Relaxed structures: Pnma CaTiO3(010) on I4/mcm Ba3SiO5(110)

2 cells of CaTiO3(010) on 1 of Ba3SiO5(110), with [10-1] along [1-11]; the film is strained by +3.2% and −4.4% in the plane and +0.7% along its normal. The learned potential PET-MAD placed the film on the substrate, for up to three pairs of terminations. DFT then relaxed up to 6 Å on each side of the interface, with the rest of the substrate held and the rest of the film rigid, and the same atoms of each slab alone.

The interface (24 Ba, 20 Ca, 100 O, 8 Si and 20 Ti atoms), relaxed in r2SCAN+rVV10:
172
Lattice="7.6082 0 0 -0.6962 7.5763 0 0 0 51.84" pbc="T T F"
Ba 1.722 1.895 6.525
O 6.518 4.481 6.942
O 3.862 6.892 6.94
Si 3.742 0.054 8.11
O 3.803 1.718 8.07
O 7.258 2.069 8.065
Si -0.288 3.734 8.114
O 1.365 3.944 8.078
Ba 4.003 4.388 8.078
Ba 6.361 6.976 8.073
O 1.393 7.417 8.065
O 6.668 4.319 9.519
O 3.689 7.037 9.515
Ba 1.728 1.893 10.083
Ba 5.532 1.896 10.701
O 3.5 3.836 10.664
Ba 1.38 5.682 10.698
O 6.867 7.53 10.662
Ba 5.183 5.685 11.415
O 3.077 0.663 12.005
O 0.379 3.125 12.005
Si 3.804 0 13.319
O 5.416 0.307 13.319
Ba 0.471 0.517 13.319
Ba 2.984 3.271 13.319
O 5.648 3.481 13.319
Si -0.348 3.788 13.319
O -0.19 5.422 13.319
O 2.949 5.943 13.319
O 3.077 0.663 14.632
O 0.379 3.125 14.632
Ba 5.184 5.682 15.183
O 0 0 15.883
Ba 5.532 1.894 15.883
O 3.456 3.788 15.883
Ba 1.38 5.682 15.883
Ba 1.728 1.894 16.582
O 6.533 4.451 17.133
O 3.835 6.913 17.133
Si 3.804 0 18.446
O 3.963 1.633 18.446
O 7.101 2.155 18.446
Si -0.348 3.788 18.446
O 1.264 4.096 18.446
Ba 3.927 4.305 18.446
Ba 6.44 7.059 18.446
O 1.496 7.269 18.446
O 6.533 4.451 19.76
O 3.835 6.913 19.76
Ba 1.728 1.894 20.311
O 0.051 0.037 21.015
Ba 5.535 1.901 21.017
O 3.427 3.736 21.028
Ba 1.378 5.681 21.024
Ba 5.191 5.673 21.709
O 3.033 0.682 22.418
O 0.352 3.121 22.35
O 5.505 0.279 23.405
O 5.573 3.566 23.546
O -0.233 5.508 23.459
O 3.032 5.874 23.472
Ba 0.503 0.578 23.577
Ba 2.924 3.213 23.608
Si 7.184 3.884 23.586
Si 3.217 7.503 23.581
O 0.2 3.361 24.994
O 3.445 0.392 25.067
Ba 5.083 5.753 25.687
Ba 5.583 1.963 25.93
Ba 1.366 5.721 25.901
O 3.416 3.71 26.124
O 6.884 7.49 26.088
O 5.545 4.14 27.666
O 3.15 5.818 27.744
O 2.066 0.375 27.834
Ti 0.234 0.159 27.883
O 7.272 2.012 27.91
Ti 3.542 3.793 27.922
O 5.101 7.466 28.225
Ti 3.888 0.026 28.268
Ti -0.273 3.824 28.292
O -0.118 5.772 28.281
O 4.04 2.002 28.366
O 1.671 3.689 28.411
Ca 5.565 5.742 29.884
O 0.277 0.412 30.016
Ca 5.83 1.685 29.988
Ca 2.092 1.865 29.966
O 6.947 3.709 30.037
O 3.783 4.29 30.014
Ca 1.66 5.492 30
O 2.901 7.434 30.03
O 4.112 2.004 31.591
O 1.686 3.549 31.579
O -0.032 5.792 31.622
O 5.139 7.323 31.609
Ti 0.096 0.134 31.882
Ti 3.556 3.935 31.855
Ti 3.904 0.148 31.998
Ti -0.272 3.949 31.998
O 2.021 0.463 32.236
O 7.209 1.99 32.227
O 3.047 5.782 32.248
O 5.477 4.239 32.278
O 4.272 0.322 33.841
Ca 1.563 2.168 33.841
Ca 5.471 2.282 33.84
O 3.402 3.541 33.84
O 0.12 4.11 33.841
Ca 5.019 5.956 33.841
Ca 1.318 6.07 33.84
O 6.858 7.329 33.84
O 2.003 0.464 35.443
O 7.207 2.001 35.446
O 5.459 4.252 35.443
O 3.055 5.79 35.446
Ti 0.115 0.126 35.759
Ti 3.918 0.126 35.758
Ti -0.234 3.914 35.758
Ti 3.571 3.914 35.759
O 4.086 2.037 36.069
O 1.684 3.573 36.074
O -0.066 5.825 36.069
O 5.14 7.361 36.074
O 0.284 0.5 37.676
Ca 5.822 1.754 37.677
Ca 2.124 1.872 37.677
O 7.022 3.717 37.677
O 3.74 4.288 37.676
Ca 1.669 5.542 37.677
Ca 5.58 5.66 37.677
O 2.87 7.505 37.677
O 4.087 2.038 39.283
O 1.684 3.576 39.28
O -0.066 5.826 39.283
O 5.14 7.364 39.28
Ti 0.116 0.125 39.595
Ti 3.918 0.124 39.596
Ti -0.234 3.912 39.596
Ti 3.572 3.913 39.595
O 2.004 0.466 39.911
O 7.208 2.003 39.908
O 5.46 4.254 39.911
O 3.056 5.791 39.908
O 4.263 0.323 41.492
Ca 1.563 2.18 41.472
Ca 5.461 2.282 41.47
O 3.405 3.555 41.492
O 0.111 4.111 41.492
Ca 5.019 5.968 41.472
Ca 1.309 6.07 41.47
O 6.861 7.343 41.492
O 1.988 0.532 43.134
O 7.14 2.011 43.133
O 5.444 4.32 43.134
O 2.988 5.799 43.133
Ti 0.172 0.076 43.456
Ti 3.969 0.07 43.457
Ti -0.183 3.858 43.457
Ti 3.628 3.864 43.456
O 4.126 2.045 43.706
O 1.678 3.529 43.705
O -0.026 5.833 43.706
O 5.134 7.317 43.705
Ca 2.105 1.753 45.136
Ca 5.934 1.778 45.136
Ca 5.561 5.541 45.136
Ca 1.782 5.566 45.136
O 0.223 0.458 45.317
O 7.055 3.775 45.318
O 3.679 4.246 45.317
O 2.903 7.563 45.318

The strained slab of Pnma CaTiO3(010) alone (20 Ca, 60 O and 20 Ti atoms), relaxed in r2SCAN+rVV10:
100
Lattice="7.6082 0 0 -0.6962 7.5763 0 0 0 30.72" pbc="T T F"
O 2.006 0.444 6.609
O 7.232 2.003 6.609
O 5.462 4.232 6.61
O 3.08 5.792 6.609
Ti 0.289 0.12 6.992
Ti -0.21 3.743 6.992
Ti 3.744 3.908 6.992
Ti 3.246 7.531 6.992
O 3.964 2.065 7.193
O 1.645 3.693 7.193
O -0.188 5.853 7.192
O 5.101 7.481 7.192
Ca 5.78 1.722 8.697
Ca 2.153 1.917 8.697
Ca 1.627 5.511 8.697
Ca 5.609 5.705 8.696
O 0.334 0.499 8.811
O 7.025 3.664 8.811
O 3.79 4.287 8.811
O 2.873 7.452 8.811
O 4.122 2.011 10.395
O 1.713 3.542 10.394
O -0.03 5.8 10.395
O 5.169 7.33 10.394
Ti 0.057 0.168 10.739
Ti 3.874 0.182 10.739
Ti -0.279 3.97 10.739
Ti 3.512 3.956 10.739
O 2.031 0.445 11.059
O 7.234 1.979 11.058
O 5.487 4.233 11.059
O 3.082 5.767 11.059
O 4.278 0.322 12.627
Ca 1.568 2.168 12.627
Ca 5.476 2.283 12.626
O 3.408 3.541 12.626
O 0.125 4.111 12.627
Ca 5.024 5.956 12.627
Ca 1.324 6.071 12.626
O 6.864 7.33 12.626
O 2.009 0.465 14.229
O 7.213 2.002 14.232
O 5.465 4.253 14.229
O 3.061 5.79 14.232
Ti 0.121 0.127 14.545
Ti 3.924 0.126 14.545
Ti -0.229 3.914 14.545
Ti 3.577 3.915 14.545
O 4.092 2.038 14.855
O 1.689 3.574 14.86
O -0.06 5.826 14.855
O 5.145 7.362 14.86
O 0.29 0.5 16.463
Ca 5.827 1.754 16.463
Ca 2.13 1.873 16.463
O 7.028 3.718 16.463
O 3.746 4.288 16.463
Ca 1.675 5.542 16.463
Ca 5.586 5.661 16.463
O 2.876 7.506 16.463
O 4.092 2.039 18.07
O 1.69 3.577 18.066
O -0.06 5.827 18.07
O 5.146 7.365 18.066
Ti 0.122 0.125 18.381
Ti 3.924 0.124 18.382
Ti -0.228 3.913 18.382
Ti 3.577 3.913 18.381
O 2.01 0.467 18.697
O 7.214 2.003 18.694
O 5.466 4.255 18.697
O 3.062 5.791 18.694
O 4.269 0.323 20.278
Ca 1.569 2.181 20.258
Ca 5.467 2.282 20.256
O 3.411 3.555 20.279
O 0.117 4.112 20.278
Ca 5.025 5.969 20.258
Ca 1.314 6.071 20.256
O 6.867 7.343 20.279
O 1.993 0.532 21.921
O 7.146 2.011 21.919
O 5.449 4.32 21.921
O 2.993 5.8 21.919
Ti 0.178 0.076 22.243
Ti 3.975 0.07 22.243
Ti -0.177 3.859 22.243
Ti 3.634 3.864 22.243
O 4.132 2.045 22.493
O 1.683 3.53 22.491
O -0.021 5.833 22.493
O 5.139 7.318 22.491
Ca 2.11 1.753 23.922
Ca 5.94 1.779 23.922
Ca 5.566 5.541 23.922
Ca 1.788 5.567 23.922
O 0.228 0.458 24.103
O 7.061 3.775 24.104
O 3.684 4.246 24.103
O 2.908 7.563 24.104

The interface (24 Ba, 20 Ca, 100 O, 8 Si and 20 Ti atoms), relaxed in r2SCAN+rVV10:
172
Lattice="7.6082 0 0 -0.6962 7.5763 0 0 0 53.76" pbc="T T F"
O -0.023 0.604 7.216
Ba 5.591 1.743 7.395
Ba 1.767 1.782 7.823
O 6.285 4.064 8.411
O 3.814 7.181 8.366
O 1.196 3.895 9.539
Ba 6.555 6.837 9.481
Si 3.809 0.111 9.739
Si 7.189 3.6 9.687
Ba 3.792 4.44 9.736
O 3.932 1.762 9.791
O 7.095 1.96 9.84
O 1.499 7.402 9.789
O 6.564 4.377 10.996
O 3.868 6.948 10.988
Ba 1.687 1.885 11.585
Ba 5.557 1.844 12.217
O 3.416 3.888 12.199
Ba 1.328 5.705 12.304
O 6.917 7.499 12.284
Ba 5.184 5.682 12.974
O 3.077 0.663 13.525
O 0.379 3.125 13.525
Si 3.804 0 14.839
O 5.416 0.307 14.839
Ba 0.471 0.517 14.839
Ba 2.984 3.271 14.839
O 5.648 3.481 14.839
Si -0.348 3.788 14.839
O -0.19 5.422 14.839
O 2.949 5.943 14.839
O 3.077 0.663 16.152
O 0.379 3.125 16.152
Ba 5.184 5.682 16.703
O 0 0 17.402
Ba 5.532 1.894 17.402
O 3.456 3.788 17.402
Ba 1.38 5.682 17.402
Ba 1.728 1.894 18.102
O 6.533 4.451 18.653
O 3.835 6.913 18.653
Si 3.804 0 19.966
O 3.963 1.633 19.966
O 7.101 2.155 19.966
Si -0.348 3.788 19.966
O 1.264 4.096 19.966
Ba 3.927 4.305 19.966
Ba 6.44 7.059 19.966
O 1.496 7.269 19.966
O 6.533 4.451 21.28
O 3.835 6.913 21.28
Ba 1.728 1.894 21.831
Ba 5.41 1.854 22.446
O 3.402 3.744 22.502
O 7.556 0.183 22.613
Ba 1.431 5.607 22.657
Ba 5.187 5.649 23.244
O 2.912 0.592 23.696
O 0.757 3.328 24.642
O 5.325 0.306 24.825
O 5.756 3.498 24.792
O 2.954 5.864 24.878
Si 3.045 7.494 24.936
Ba 0.28 0.74 25.035
Ba 3.294 3.029 25.287
O -0.425 5.667 25.274
Si 7.132 4.024 25.452
O 3.071 0.476 26.307
O 7.193 3.768 27.106
Ba 5.024 6.07 27.099
Ba 1.409 5.91 27.318
O 3.401 4.266 27.424
O 5.67 0.509 28.864
O 6.781 5.975 28.889
O 3.203 2.043 29.088
Ti 7.234 3.82 29.113
Ti 3.402 3.824 29.166
O 1.405 4.257 29.268
Ti 3.938 0.329 29.482
O 5.309 3.799 29.518
O 3.397 6.033 29.487
Ti 7.562 0.126 29.567
O -0.03 2.087 29.649
O 1.121 7.568 29.666
Ca 5.181 5.515 31.147
Ca 1.87 1.948 31.197
O -0.347 4.34 31.241
Ca 1.578 5.683 31.156
O 4.046 0.667 31.255
Ca 5.803 2.144 31.267
O 3.168 3.865 31.257
O 6.381 7.507 31.273
O 0.138 2.117 32.808
O 1.187 7.459 32.787
O 5.308 3.678 32.918
O 3.581 5.974 32.852
Ti 3.392 4.012 33.146
Ti 7.189 4.121 33.131
Ti 3.683 0.199 33.18
Ti 7.484 0.306 33.217
O 1.475 4.384 33.44
O 5.653 0.603 33.518
O 3.198 2.118 33.46
O 6.709 5.916 33.505
O 0.284 0.454 35.072
Ca 5.184 2.3 35.072
Ca 1.483 2.415 35.07
O 7.023 3.673 35.071
O 3.741 4.242 35.072
Ca 1.031 6.088 35.072
Ca 4.939 6.203 35.07
O 2.871 7.461 35.071
O 5.624 0.597 36.674
O 3.22 2.134 36.677
O 1.472 4.385 36.674
O 6.676 5.922 36.677
Ti 3.736 0.259 36.99
Ti 7.539 0.258 36.989
Ti 3.386 4.046 36.989
Ti 7.192 4.047 36.99
O 0.099 2.169 37.299
O 5.304 3.706 37.304
O 3.555 5.957 37.299
O 1.152 7.494 37.304
O 7.187 0.062 38.907
O 3.905 0.632 38.907
Ca 1.834 1.886 38.908
Ca 5.745 2.005 38.908
O 3.035 3.85 38.907
O -0.247 4.42 38.907
Ca 5.29 5.674 38.908
Ca 1.593 5.793 38.908
O 0.099 2.171 40.514
O 5.305 3.709 40.511
O 3.555 5.959 40.514
O 1.152 7.497 40.511
Ti 3.736 0.257 40.826
Ti 7.539 0.256 40.826
Ti 3.387 4.045 40.826
Ti 7.192 4.045 40.826
O 5.625 0.599 41.141
O 3.221 2.135 41.139
O 1.473 4.387 41.141
O 6.677 5.923 41.139
O 0.276 0.455 42.722
Ca 5.184 2.312 42.702
Ca 1.473 2.414 42.701
O 7.026 3.687 42.723
O 3.732 4.244 42.722
Ca 1.032 6.101 42.702
Ca 4.929 6.203 42.701
O 2.874 7.475 42.723
O 5.608 0.664 44.365
O 3.152 2.143 44.364
O 1.456 4.452 44.365
O 6.609 5.931 44.364
Ti -0.018 0.202 44.687
Ti 3.793 0.208 44.687
Ti -0.359 3.996 44.687
Ti 3.438 3.99 44.687
O 0.139 2.177 44.937
O 5.298 3.662 44.935
O 3.595 5.965 44.937
O 1.146 7.45 44.935
Ca 1.947 1.91 46.367
Ca 5.725 1.885 46.367
Ca 1.573 5.673 46.367
Ca 5.403 5.699 46.367
O 7.22 0.119 46.548
O 3.844 0.59 46.548
O 3.067 3.907 46.548
O -0.309 4.378 46.548

The interface (24 Ba, 20 Ca, 100 O, 8 Si and 20 Ti atoms), relaxed in r2SCAN+rVV10:
172
Lattice="7.6082 0 0 -0.6962 7.5763 0 0 0 51.84" pbc="T T F"
O 0.164 0.167 6.593
O 3.296 3.608 6.592
Ba 5.532 1.893 6.752
Ba 1.382 5.68 6.752
Ba 1.726 1.891 7.283
O 6.818 4.181 7.586
O 3.543 7.176 7.585
Ba 3.96 4.34 8.975
Ba 6.409 7.023 8.976
Si 3.744 0.053 9.074
Si -0.29 3.731 9.074
O 3.945 1.676 9.188
O 7.125 2.106 9.187
O 1.308 4.08 9.185
O 1.449 7.285 9.188
O 6.48 4.493 10.247
O 3.884 6.863 10.245
Ba 1.728 1.894 10.967
O 0 0 11.63
Ba 5.532 1.894 11.63
O 3.456 3.788 11.63
Ba 1.38 5.682 11.63
Ba 5.184 5.682 12.33
O 3.077 0.663 12.88
O 0.379 3.125 12.88
Si 3.804 0 14.194
O 5.416 0.307 14.194
Ba 0.471 0.517 14.194
Ba 2.984 3.271 14.194
O 5.648 3.481 14.194
Si -0.348 3.788 14.194
O -0.19 5.422 14.194
O 2.949 5.943 14.194
O 3.077 0.663 15.508
O 0.379 3.125 15.508
Ba 5.184 5.682 16.058
O 0 0 16.758
Ba 5.532 1.894 16.758
O 3.456 3.788 16.758
Ba 1.38 5.682 16.758
Ba 1.728 1.894 17.457
O 6.533 4.451 18.008
O 3.835 6.913 18.008
Si 3.804 0 19.322
O 3.963 1.633 19.322
O 7.101 2.155 19.322
Si -0.348 3.788 19.322
O 1.264 4.096 19.322
Ba 3.927 4.305 19.322
Ba 6.44 7.059 19.322
O 1.496 7.269 19.322
O 6.533 4.451 20.635
O 3.835 6.913 20.635
Ba 1.727 1.878 21.233
O 0.085 0.067 21.916
Ba 5.577 1.914 21.887
O 3.411 3.664 21.945
Ba 1.352 5.716 21.954
Ba 5.217 5.708 22.494
O 0.524 3.076 23.402
O 2.841 0.758 23.652
O 5.459 0.27 24.077
O 5.6 3.557 24.139
O 3.066 5.853 24.096
O -0.285 5.516 24.276
Si 7.166 3.902 24.428
Ba 3.012 3.3 24.455
Si 3.235 7.434 24.461
Ba 0.362 0.586 24.702
O -0.084 3.445 25.965
O 3.11 7.554 26.092
Ba 5.112 5.508 26.158
O 6.971 1.303 27.565
O 2.863 5.171 27.622
O 5.088 3.514 27.659
Ti 7.158 3.082 27.805
O 0.942 7.403 27.768
Ti 2.805 7.067 27.891
Ti 3.338 3.287 28.234
O 1.356 3.049 28.341
O 7.012 5.271 28.261
Ti 6.803 7.125 28.294
O 4.817 6.883 28.372
O 3.604 1.458 28.46
Ca 1.248 4.916 29.827
Ca 5.416 1.138 29.9
O 6.722 3.064 29.902
Ca 5.29 5.053 29.925
Ca 1.836 1.291 29.97
O 3.429 3.743 29.974
O 2.512 6.844 29.955
O 6.908 7.538 30.02
O 3.741 1.422 31.545
O 1.357 2.958 31.548
O -0.404 5.212 31.519
O 4.817 6.728 31.546
Ti 7.016 3.304 31.795
Ti 2.833 7.092 31.818
Ti 3.199 3.334 31.935
Ti 6.635 7.103 31.945
O 6.863 1.38 32.2
O 5.119 3.638 32.168
O 2.723 5.163 32.219
O 0.962 7.422 32.209
Ca 1.21 1.558 33.782
Ca 5.118 1.673 33.78
O 3.049 2.931 33.781
O -0.233 3.501 33.781
Ca 4.666 5.346 33.782
Ca 0.966 5.461 33.78
O 6.505 6.719 33.781
O 3.223 7.289 33.781
O 6.855 1.392 35.387
O 5.106 3.643 35.384
O 2.702 5.18 35.387
O 0.954 7.431 35.384
Ti 3.219 3.305 35.7
Ti 7.021 3.304 35.699
Ti 2.869 7.093 35.699
Ti 6.675 7.093 35.7
O 3.734 1.427 36.009
O 1.331 2.964 36.014
O -0.418 5.215 36.009
O 4.787 6.752 36.014
Ca 5.469 1.144 37.617
Ca 1.771 1.262 37.618
O 6.67 3.108 37.617
O 3.388 3.678 37.617
Ca 1.317 4.932 37.617
Ca 5.227 5.051 37.618
O 2.518 6.896 37.617
O 6.844 7.466 37.617
O 3.734 1.429 39.224
O 1.331 2.967 39.221
O -0.418 5.217 39.224
O 4.787 6.755 39.221
Ti 3.219 3.303 39.535
Ti 7.022 3.303 39.536
Ti 2.87 7.091 39.536
Ti 6.675 7.091 39.535
O 6.856 1.393 39.848
O 2.703 5.181 39.848
O 5.107 3.645 39.851
O 0.955 7.433 39.851
Ca 1.21 1.571 41.412
Ca 5.108 1.673 41.411
O 3.053 2.945 41.433
O -0.242 3.502 41.432
Ca 4.666 5.359 41.412
Ca 0.956 5.461 41.411
O 6.509 6.733 41.433
O 3.214 7.29 41.432
O 6.787 1.401 43.074
O 5.091 3.71 43.075
O 2.635 5.189 43.074
O 0.939 7.498 43.075
Ti 7.073 3.248 43.397
Ti 3.276 3.254 43.397
Ti 2.921 7.037 43.397
Ti 6.732 7.042 43.397
O 3.773 1.435 43.647
O 1.325 2.92 43.645
O -0.379 5.223 43.647
O 4.781 6.708 43.645
Ca 1.752 1.143 45.077
Ca 5.582 1.169 45.076
Ca 5.208 4.931 45.077
Ca 1.43 4.957 45.076
O 6.702 3.165 45.258
O 3.326 3.636 45.258
O 2.55 6.953 45.258
O 6.782 7.424 45.258
